Relaxed surfaces of Fe2O3 (C2/m)

Miller indices refer to the conventional cell with roughly a = 10.2 Å, b = 5.9 Å, c = 14.5 Å, beta = 90.3°. A slab's termination, or an adsorbate's site, needn't be the most stable one. Unless it was free, the lattice is the bulk crystal's, which may come from another functional.

A (001) slab (16 Fe and 24 O atoms, net moment 20 μB), relaxed in r2SCAN+U:
40
Lattice="5.9267 0 0 -2.9361 5.1483 0 0 0 27.1557" pbc="T T F"
Fe -0.033 3.462 7.278
O -0.054 1.708 7.672
O -1.553 4.345 7.665
O 1.48 4.349 7.672
O 2.902 1.757 7.765
Fe 1.426 0.888 8.681
Fe 4.381 0.898 8.707
Fe 2.925 3.47 8.681
O 5.873 0.031 9.844
O 2.907 0.129 9.938
O 4.319 2.559 9.938
O 1.484 2.581 9.965
Fe -0.078 3.488 10.64
Fe 2.818 1.806 11.263
Fe 5.925 0.001 11.776
O 1.577 0.793 12.324
O 3.083 3.386 12.324
O 4.349 0.917 12.38
O -0.093 3.497 12.465
Fe 2.963 0 13.578
Fe -1.468 2.574 13.578
O 3.084 1.652 14.691
O -0.093 1.762 14.832
O -1.358 4.232 14.775
O 1.414 4.356 14.832
Fe -2.935 5.148 15.379
Fe 0.173 3.342 15.893
Fe 3.069 1.66 16.516
O -1.328 2.59 17.218
O 1.506 2.568 17.191
O 0.083 5.019 17.218
O -2.882 5.117 17.312
Fe -1.39 4.25 18.448
Fe 0.065 1.679 18.475
Fe 1.565 4.26 18.475
O 0.088 3.391 19.391
O 1.511 0.799 19.484
O 4.544 0.803 19.491
O 3.045 3.44 19.484
Fe 3.023 1.686 19.877
